Relaxed structures from a DFT study of Ti(CH3)Cl3 adsorbed on Si-terminated C54-TiSi2(111)

They can include metastable forms and reference structures, such as a clean host or a free molecule. Learned potentials proposed many of the starting structures, and made any amorphous part.

A slab (CCl3H3Si48Ti25), relaxed in rev-vdW-DF2 with the first 30 atoms held:
80
Lattice="11.8869 0 0 -3.2621 11.4608 0 0 0 22.5" pbc="T T F"
Si 0.07 2.651 6
Si 6.014 2.651 6
Si 2.945 6.471 6
Si 8.889 6.471 6
Si -0.123 10.292 6
Si 5.82 10.292 6
Si 3.042 1.896 6.934
Si 8.986 1.896 6.934
Si -0.026 5.716 6.934
Si 5.917 5.716 6.934
Si 2.849 9.536 6.934
Si 8.792 9.536 6.934
Ti 5.072 0.384 7.256
Ti 11.016 0.384 7.256
Ti 2.004 4.204 7.256
Ti 7.947 4.204 7.256
Ti -1.065 8.024 7.256
Ti 4.879 8.024 7.256
Ti -0.968 3.448 8.19
Ti 4.975 3.448 8.19
Ti 1.907 7.269 8.19
Ti 7.85 7.269 8.19
Ti -1.162 11.089 8.19
Ti 4.782 11.089 8.19
Si 1.062 1.936 8.512
Si 7.005 1.936 8.512
Si 3.937 5.757 8.512
Si 9.88 5.757 8.512
Si 0.868 9.577 8.512
Si 6.812 9.577 8.512
Si 9.936 1.212 9.443
Si -2.133 8.858 9.447
Si 3.757 8.874 9.443
Si 3.971 1.232 9.457
Si 0.92 5.028 9.454
Si 6.86 5.042 9.463
Si 2.918 3.465 9.735
Si 8.867 3.456 9.722
Si -0.152 7.267 9.727
Si 2.679 11.141 9.71
Si 8.685 11.106 9.734
Si 5.767 7.299 9.754
Si -0.047 2.692 10.541
Si 5.883 2.703 10.529
Si 2.802 6.516 10.478
Si 8.791 6.519 10.543
Si -0.243 10.354 10.522
Si 5.777 10.348 10.589
Ti 7.949 1.211 11.097
Ti -1.077 4.991 11.118
Ti 4.849 5.008 11.145
Ti 7.784 8.814 11.124
Ti 2.002 1.179 11.161
Ti 1.775 8.8 11.168
Ti 10.842 0.423 11.889
Ti 1.844 4.251 11.897
Ti 7.853 4.276 11.888
Ti -1.233 8.08 11.875
Si 3.721 10.4 11.905
Ti 4.958 0.419 12.067
Ti 4.825 8.124 12.07
Si 6.741 6.547 12.174
Si 9.755 2.738 12.272
Si 3.817 2.756 12.258
Si 0.688 6.552 12.272
Si -2.359 10.381 12.292
Si 3.013 6.443 12.793
Si 0.188 2.579 12.9
Si 6.132 2.727 12.871
Si 9.053 6.404 12.914
Si -0.041 10.182 12.866
Si 5.699 10.824 13.198
Ti 3.398 9.716 14.248
Cl 5.09 8.032 14.597
Cl 5.503 0.314 14.655
C 5.33 11.054 15.127
H 8.527 0.684 15.254
Cl 1.778 8.496 15.263
H 6.251 10.665 15.586
H 4.516 10.642 15.779

A slab (CCl3H3Si48Ti25), relaxed in rev-vdW-DF2 with the first 30 atoms held:
80
Lattice="11.8869 0 0 -3.2621 11.4608 0 0 0 22.5" pbc="T T F"
Si 0.07 2.651 6
Si 6.014 2.651 6
Si 2.945 6.471 6
Si 8.889 6.471 6
Si -0.123 10.292 6
Si 5.82 10.292 6
Si 3.042 1.896 6.934
Si 8.986 1.896 6.934
Si -0.026 5.716 6.934
Si 5.917 5.716 6.934
Si 2.849 9.536 6.934
Si 8.792 9.536 6.934
Ti 5.072 0.384 7.256
Ti 11.016 0.384 7.256
Ti 2.004 4.204 7.256
Ti 7.947 4.204 7.256
Ti -1.065 8.024 7.256
Ti 4.879 8.024 7.256
Ti -0.968 3.448 8.19
Ti 4.975 3.448 8.19
Ti 1.907 7.269 8.19
Ti 7.85 7.269 8.19
Ti -1.162 11.089 8.19
Ti 4.782 11.089 8.19
Si 1.062 1.936 8.512
Si 7.005 1.936 8.512
Si 3.937 5.757 8.512
Si 9.88 5.757 8.512
Si 0.868 9.577 8.512
Si 6.812 9.577 8.512
Si 6.861 5.021 9.442
Si 3.991 1.201 9.452
Si 9.948 1.211 9.465
Si 0.936 5.029 9.463
Si -2.142 8.85 9.462
Si 3.803 8.851 9.46
Si 2.933 3.449 9.723
Si -0.148 7.269 9.74
Si 5.801 7.277 9.723
Si 2.73 11.095 9.731
Si 8.682 11.097 9.74
Si 8.866 3.444 9.751
Si -0.033 2.698 10.517
Si 2.823 6.527 10.541
Si 8.755 6.523 10.546
Si -0.247 10.344 10.543
Si 5.714 10.338 10.54
Si 5.884 2.714 10.599
Ti 2.008 1.195 11.149
Ti 7.934 1.17 11.124
Ti -1.069 4.995 11.14
Ti 4.856 5.019 11.089
Ti 1.801 8.821 11.135
Ti 7.743 8.816 11.126
Ti 4.947 0.444 11.894
Ti 10.888 0.457 11.897
Ti 7.785 4.216 11.93
Ti 1.913 4.252 11.896
Ti -1.232 8.04 11.916
Ti 4.76 8.077 11.901
Si 6.754 6.561 12.228
Si 3.633 10.374 12.241
Si 3.987 2.778 12.261
Si 0.767 6.551 12.258
Si -2.316 10.377 12.262
Si 9.701 2.723 12.376
Si 0.178 2.644 12.866
Si 3.114 6.41 12.902
Si 0.019 10.226 12.901
Si 5.958 10.264 12.905
Si 9.096 6.245 12.989
Si 6.306 2.438 13.144
Ti 7.936 3.98 14.663
C 6.359 1.934 15.042
H 6.775 0.916 15.083
Cl 9.436 5.779 15.244
H 5.292 1.928 15.312
Cl 9.452 2.462 15.437
Cl 6.179 5.106 15.525
H 6.846 2.494 15.866

A slab (CCl3H3Si48Ti25), relaxed in rev-vdW-DF2 with the first 30 atoms held:
80
Lattice="11.8869 0 0 -3.2621 11.4608 0 0 0 22.5" pbc="T T F"
Si 0.07 2.651 6
Si 6.014 2.651 6
Si 2.945 6.471 6
Si 8.889 6.471 6
Si -0.123 10.292 6
Si 5.82 10.292 6
Si 3.042 1.896 6.934
Si 8.986 1.896 6.934
Si -0.026 5.716 6.934
Si 5.917 5.716 6.934
Si 2.849 9.536 6.934
Si 8.792 9.536 6.934
Ti 5.072 0.384 7.256
Ti 11.016 0.384 7.256
Ti 2.004 4.204 7.256
Ti 7.947 4.204 7.256
Ti -1.065 8.024 7.256
Ti 4.879 8.024 7.256
Ti -0.968 3.448 8.19
Ti 4.975 3.448 8.19
Ti 1.907 7.269 8.19
Ti 7.85 7.269 8.19
Ti -1.162 11.089 8.19
Ti 4.782 11.089 8.19
Si 1.062 1.936 8.512
Si 7.005 1.936 8.512
Si 3.937 5.757 8.512
Si 9.88 5.757 8.512
Si 0.868 9.577 8.512
Si 6.812 9.577 8.512
Si 6.865 5.03 9.447
Si -2.154 8.856 9.44
Si 4.003 1.215 9.46
Si 9.94 1.217 9.455
Si 0.919 5.044 9.501
Si 3.799 8.844 9.47
Si 2.91 3.463 9.746
Si 8.87 3.469 9.727
Si -0.16 7.281 9.749
Si 5.801 7.28 9.712
Si 2.734 11.099 9.744
Si 8.663 11.095 9.709
Si -0.079 2.731 10.533
Si 5.925 2.714 10.548
Si 2.828 6.497 10.459
Si -0.246 10.329 10.539
Si 5.688 10.351 10.546
Si 8.748 6.537 10.554
Ti 1.986 1.183 11.116
Ti 7.726 8.836 11.074
Ti 7.958 1.203 11.163
Ti -1.069 5.046 11.193
Ti 4.886 5.017 11.151
Ti 1.78 8.784 11.198
Ti 4.953 0.422 11.909
Ti 10.846 0.411 11.873
Ti 7.811 4.248 11.88
Ti -1.264 8.072 11.886
Ti 4.809 8.092 11.877
Ti 1.886 4.257 12.037
Si 3.849 2.708 12.183
Si -2.33 10.377 12.221
Si 3.64 10.369 12.245
Si 9.879 2.801 12.282
Si 6.807 6.573 12.263
Si 3.03 6.564 12.746
Si 0.598 6.502 12.769
Si 0.315 2.33 12.867
Si 6.154 2.59 12.918
Si -0.001 10.243 12.895
Si 5.983 10.218 12.917
Si 9.127 6.29 13.001
Ti -0.216 4.361 14.304
Cl 2.168 4.187 14.606
C 0.397 6.828 14.731
H -0.451 7.505 14.899
H 1.338 7.351 14.964
Cl 9.51 5.369 15.1
H 0.335 6.061 15.539
Cl -0.519 2.809 15.922

A slab (CCl3H3Si48Ti25), relaxed in rev-vdW-DF2 with the first 30 atoms held:
80
Lattice="11.8869 0 0 -3.2621 11.4608 0 0 0 22.5" pbc="T T F"
Si 0.07 2.651 6
Si 6.014 2.651 6
Si 2.945 6.471 6
Si 8.889 6.471 6
Si -0.123 10.292 6
Si 5.82 10.292 6
Si 3.042 1.896 6.934
Si 8.986 1.896 6.934
Si -0.026 5.716 6.934
Si 5.917 5.716 6.934
Si 2.849 9.536 6.934
Si 8.792 9.536 6.934
Ti 5.072 0.384 7.256
Ti 11.016 0.384 7.256
Ti 2.004 4.204 7.256
Ti 7.947 4.204 7.256
Ti -1.065 8.024 7.256
Ti 4.879 8.024 7.256
Ti -0.968 3.448 8.19
Ti 4.975 3.448 8.19
Ti 1.907 7.269 8.19
Ti 7.85 7.269 8.19
Ti -1.162 11.089 8.19
Ti 4.782 11.089 8.19
Si 1.062 1.936 8.512
Si 7.005 1.936 8.512
Si 3.937 5.757 8.512
Si 9.88 5.757 8.512
Si 0.868 9.577 8.512
Si 6.812 9.577 8.512
Si 0.922 5.03 9.44
Si 4.005 1.21 9.463
Si 9.932 1.195 9.456
Si 6.88 5.03 9.464
Si 3.795 8.849 9.46
Si -2.141 8.851 9.46
Si 2.925 3.446 9.741
Si 8.874 3.448 9.727
Si -0.141 7.278 9.72
Si 5.798 7.268 9.739
Si 2.738 11.097 9.741
Si 8.672 11.093 9.734
Si 5.907 2.7 10.523
Si 8.768 6.525 10.543
Si -0.228 10.336 10.544
Si 5.691 10.335 10.544
Si -0.066 2.717 10.56
Si 2.819 6.521 10.581
Ti 1.985 1.167 11.113
Ti -1.083 5.021 11.096
Ti 1.801 8.816 11.126
Ti 7.745 8.82 11.132
Ti 7.945 1.191 11.15
Ti 4.875 5.004 11.157
Ti 10.896 0.446 11.909
Ti 4.946 0.454 11.898
Ti 1.873 4.24 11.916
Ti 7.843 4.257 11.897
Ti 4.712 8.039 11.9
Ti -1.176 8.07 11.9
Si 0.845 6.565 12.22
Si -2.309 10.368 12.246
Si 3.773 2.721 12.334
Si 9.88 2.775 12.267
Si 6.71 6.557 12.267
Si 3.625 10.37 12.273
Si 6.127 2.632 12.88
Si 9.058 6.408 12.901
Si 5.963 10.227 12.9
Si 0.015 10.267 12.909
Si 0.34 2.51 12.993
Si 3.18 6.194 13.1
Ti 2.002 4.133 14.66
C 3.422 6.454 15.01
Cl 0.862 2.09 15.232
H 4.508 6.434 15.186
H 3.019 7.459 15.208
Cl 0.357 5.41 15.516
Cl 3.918 3.311 15.555
H 2.975 5.81 15.794

A slab (CCl3H3Si48Ti25), relaxed in rev-vdW-DF2 with the first 30 atoms held:
80
Lattice="11.8869 0 0 -3.2621 11.4608 0 0 0 22.5" pbc="T T F"
Si 0.07 2.651 6
Si 6.014 2.651 6
Si 2.945 6.471 6
Si 8.889 6.471 6
Si -0.123 10.292 6
Si 5.82 10.292 6
Si 3.042 1.896 6.934
Si 8.986 1.896 6.934
Si -0.026 5.716 6.934
Si 5.917 5.716 6.934
Si 2.849 9.536 6.934
Si 8.792 9.536 6.934
Ti 5.072 0.384 7.256
Ti 11.016 0.384 7.256
Ti 2.004 4.204 7.256
Ti 7.947 4.204 7.256
Ti -1.065 8.024 7.256
Ti 4.879 8.024 7.256
Ti -0.968 3.448 8.19
Ti 4.975 3.448 8.19
Ti 1.907 7.269 8.19
Ti 7.85 7.269 8.19
Ti -1.162 11.089 8.19
Ti 4.782 11.089 8.19
Si 1.062 1.936 8.512
Si 7.005 1.936 8.512
Si 3.937 5.757 8.512
Si 9.88 5.757 8.512
Si 0.868 9.577 8.512
Si 6.812 9.577 8.512
Si 0.923 5.034 9.443
Si 3.999 1.204 9.452
Si 9.931 1.194 9.454
Si 6.878 5.033 9.454
Si -2.147 8.848 9.459
Si 3.801 8.851 9.46
Si 2.92 3.446 9.744
Si 8.87 3.448 9.727
Si -0.148 7.272 9.72
Si 5.799 7.273 9.746
Si 2.728 11.094 9.726
Si 8.667 11.088 9.728
Si -0.06 2.703 10.547
Si 5.907 2.688 10.517
Si 8.765 6.523 10.542
Si -0.249 10.331 10.538
Si 5.688 10.319 10.545
Si 2.85 6.55 10.597
Ti 1.983 1.16 11.091
Ti 7.938 1.183 11.131
Ti -1.081 5.01 11.113
Ti 4.88 4.994 11.127
Ti 1.78 8.831 11.103
Ti 7.736 8.82 11.131
Ti 4.934 0.449 11.886
Ti 10.882 0.451 11.896
Ti 1.883 4.24 11.94
Ti 7.815 4.269 11.887
Ti -1.186 8.077 11.901
Ti 4.735 8.071 11.926
Si 0.813 6.574 12.189
Si 3.621 10.389 12.233
Si 3.77 2.698 12.313
Si 9.793 2.768 12.255
Si 6.694 6.556 12.271
Si -2.32 10.382 12.255
Si 0.244 2.569 12.906
Si 6.121 2.635 12.872
Si 9.04 6.416 12.9
Si 0.011 10.273 12.9
Si 5.962 10.283 12.904
Si 3.18 6.156 12.977
H 4.397 8.194 14.107
C 3.716 7.344 14.372
Ti 2.237 3.685 14.715
H 2.82 7.799 14.82
H 4.264 6.753 15.119
Cl 1.704 1.627 15.395
Cl 4.314 4.041 15.472
Cl 0.882 5.151 15.678
